Relaxed structures: Ag(111) on KBr(110) (rock salt structure)

The metal film is strained to fit the substrate, and the learned potential PET-MAD placed it. DFT then relaxed the substrate's upper half and the film's two nearest planes, with the rest of the film rigid.

The interface (64 Ag, 16 Br and 16 K atoms), relaxed in r2SCAN+rVV10:
96
Lattice="4.6221 6.5366 0 -13.8663 6.5366 0 0 0 27.9639" pbc="T T F"
Br -4.617 3.266 5.5
Br 0.005 3.266 5.5
K -9.247 6.532 5.529
K -4.625 6.532 5.529
K -0.003 6.532 5.529
K 4.619 6.532 5.529
Br -9.24 9.803 5.5
Br -4.617 9.803 5.5
K -6.933 3.268 7.754
K -2.311 3.268 7.754
K 2.311 3.268 7.754
Br -11.555 6.537 7.754
Br -6.933 6.537 7.754
Br -2.311 6.537 7.754
Br 2.311 6.537 7.754
K -6.933 9.805 7.754
Br -4.621 3.273 10.145
Br 0.005 3.276 10.144
Br -9.245 9.815 10.134
Br -4.621 9.811 10.135
K 0.005 0.01 10.194
K -9.247 6.544 10.181
K -4.625 6.541 10.189
K 0.004 6.544 10.2
K -6.937 3.286 12.373
K -2.305 3.279 12.383
K -11.546 9.807 12.374
K -6.934 9.814 12.361
Br -6.952 6.552 12.546
Br -11.537 6.542 12.565
Br -2.328 6.536 12.555
Br 2.331 6.555 12.57
Ag -1.624 0.847 15.41
Ag -2.793 5.717 15.401
Ag -10.593 6.136 15.402
Ag -7.694 6.954 15.398
Ag -3.679 2.876 15.509
Ag -0.748 3.686 15.495
Ag -8.595 4.073 15.489
Ag 2.109 4.492 15.512
Ag -5.673 4.897 15.467
Ag 0.099 6.543 15.461
Ag -4.799 7.798 15.47
Ag -12.614 8.195 15.471
Ag -1.911 8.612 15.517
Ag -9.702 9.029 15.485
Ag -8.869 11.832 15.467
Ag -6.834 9.818 15.571
Ag -7.355 5.282 17.746
Ag -4.457 6.091 17.736
Ag -12.265 6.497 17.742
Ag -9.382 7.297 17.722
Ag -0.448 1.977 17.757
Ag -5.344 3.232 17.791
Ag -2.444 4.061 17.758
Ag 0.442 4.874 17.775
Ag 3.331 5.698 17.754
Ag -1.593 6.89 17.75
Ag 1.307 7.713 17.754
Ag -6.51 8.093 17.766
Ag -3.616 8.941 17.781
Ag -11.41 9.34 17.776
Ag -8.525 10.18 17.793
Ag -5.621 11.024 17.776
Ag -0.093 0.316 20.047
Ag -2.115 2.359 20.047
Ag 0.774 3.176 20.047
Ag -7.026 3.584 20.047
Ag -4.137 4.402 20.047
Ag -1.248 5.218 20.047
Ag -9.048 5.627 20.047
Ag 1.641 6.036 20.047
Ag -6.159 6.444 20.047
Ag -3.27 7.261 20.047
Ag -11.07 7.67 20.047
Ag -0.381 8.078 20.047
Ag -8.181 8.487 20.047
Ag -5.292 9.304 20.047
Ag -10.203 10.53 20.047
Ag -7.314 11.347 20.047
Ag -3.752 2.767 22.4
Ag -0.863 3.584 22.4
Ag 2.026 4.401 22.4
Ag -5.774 4.81 22.4
Ag -2.885 5.627 22.4
Ag -10.685 6.036 22.4
Ag 0.004 6.444 22.4
Ag -7.796 6.853 22.4
Ag 2.893 7.261 22.4
Ag -4.907 7.67 22.4
Ag -12.707 8.078 22.4
Ag -2.018 8.487 22.4
Ag -9.818 8.895 22.4
Ag -6.929 9.712 22.4
Ag -4.04 10.53 22.4
Ag -8.951 11.755 22.4

The substrate's slab alone (16 Br and 16 K atoms), relaxed in r2SCAN+rVV10:
32
Lattice="4.6221 6.5366 0 -13.8663 6.5366 0 0 0 27.9639" pbc="T T F"
Br -4.617 3.266 5.5
Br 0.005 3.266 5.5
K -9.247 6.532 5.529
K -4.625 6.532 5.529
K -0.003 6.532 5.529
K 4.619 6.532 5.529
Br -9.24 9.803 5.5
Br -4.617 9.803 5.5
K -6.933 3.268 7.754
K -2.311 3.268 7.754
K 2.311 3.268 7.754
Br -11.555 6.537 7.754
Br -6.933 6.537 7.754
Br -2.311 6.537 7.754
Br 2.311 6.537 7.754
K -6.933 9.805 7.754
Br -4.623 3.273 10.123
Br -0.001 3.274 10.123
Br -9.246 9.811 10.122
Br -4.623 9.809 10.122
K -0.002 0.007 10.159
K -9.249 6.542 10.156
K -4.626 6.541 10.157
K -0.002 6.542 10.16
K -6.934 3.273 12.325
K -2.312 3.277 12.328
K 2.31 3.278 12.325
K -6.934 9.811 12.323
Br -11.559 6.545 12.421
Br -6.939 6.543 12.419
Br -2.316 6.541 12.42
Br 2.307 6.548 12.422

The substrate's slab alone (16 Br and 16 K atoms), relaxed in r2SCAN+rVV10:
32
Lattice="4.6221 6.5366 0 -13.8663 6.5366 0 0 0 27.9639" pbc="T T F"
Br -4.617 3.266 5.5
Br 0.005 3.266 5.5
K -9.247 6.532 5.529
K -4.625 6.532 5.529
K -0.003 6.532 5.529
K 4.619 6.532 5.529
Br -9.24 9.803 5.5
Br -4.617 9.803 5.5
K -6.933 3.268 7.754
K -2.311 3.268 7.754
K 2.311 3.268 7.754
Br -11.555 6.537 7.754
Br -6.933 6.537 7.754
Br -2.311 6.537 7.754
Br 2.311 6.537 7.754
K -6.933 9.805 7.754
K 0 0 10.065
Br -4.622 3.268 10.065
Br 0 3.268 10.065
K -9.244 6.537 10.065
K -4.622 6.537 10.065
K 0 6.537 10.065
Br -9.244 9.805 10.065
Br -4.622 9.805 10.065
K -2.313 3.263 12.29
Br -11.557 6.531 12.313
Br -6.935 6.531 12.313
Br -2.313 6.531 12.313
Br 2.309 6.531 12.313
K -11.557 9.8 12.29
K -6.935 9.8 12.29
K -2.313 9.8 12.29

The strained film alone (64 Ag atoms), relaxed in r2SCAN+rVV10:
64
Lattice="4.6221 6.5366 0 -13.8663 6.5366 0 0 0 27.9639" pbc="T T F"
Ag -1.585 0.887 14.717
Ag -3.607 2.93 14.717
Ag -0.719 3.747 14.717
Ag -8.518 4.156 14.717
Ag 2.17 4.564 14.717
Ag -5.63 4.973 14.717
Ag -2.741 5.79 14.717
Ag -10.54 6.198 14.717
Ag 0.148 6.607 14.717
Ag -7.652 7.015 14.717
Ag -4.763 7.832 14.717
Ag -12.563 8.241 14.717
Ag -1.874 8.65 14.717
Ag -9.674 9.058 14.717
Ag -6.785 9.875 14.717
Ag -8.807 11.918 14.717
Ag -0.376 2.063 17.01
Ag -5.287 3.289 17.01
Ag -2.398 4.106 17.01
Ag 0.49 4.923 17.01
Ag -7.309 5.331 17.01
Ag 3.379 5.74 17.01
Ag -4.421 6.149 17.01
Ag -12.22 6.557 17.01
Ag -1.532 6.966 17.01
Ag -9.332 7.374 17.01
Ag 1.357 7.783 17.01
Ag -6.443 8.191 17.01
Ag -3.554 9.008 17.01
Ag -11.354 9.417 17.01
Ag -8.465 10.234 17.01
Ag -5.576 11.051 17.01
Ag -0.04 0.376 19.295
Ag -2.062 2.419 19.295
Ag 0.827 3.236 19.295
Ag -6.973 3.644 19.295
Ag -4.084 4.461 19.295
Ag -1.195 5.278 19.295
Ag -8.995 5.687 19.295
Ag 1.694 6.095 19.295
Ag -6.106 6.504 19.295
Ag -3.217 7.321 19.295
Ag -11.017 7.73 19.295
Ag -0.329 8.138 19.295
Ag -8.129 8.547 19.295
Ag -5.24 9.364 19.295
Ag -10.151 10.589 19.295
Ag -7.262 11.406 19.295
Ag -3.699 2.827 21.648
Ag -0.81 3.644 21.648
Ag 2.079 4.461 21.648
Ag -5.721 4.87 21.648
Ag -2.832 5.687 21.648
Ag -10.632 6.095 21.648
Ag 0.056 6.504 21.648
Ag -7.743 6.912 21.648
Ag 2.945 7.321 21.648
Ag -4.854 7.729 21.648
Ag -12.654 8.138 21.648
Ag -1.966 8.547 21.648
Ag -9.765 8.955 21.648
Ag -6.877 9.772 21.648
Ag -3.988 10.589 21.648
Ag -8.899 11.815 21.648
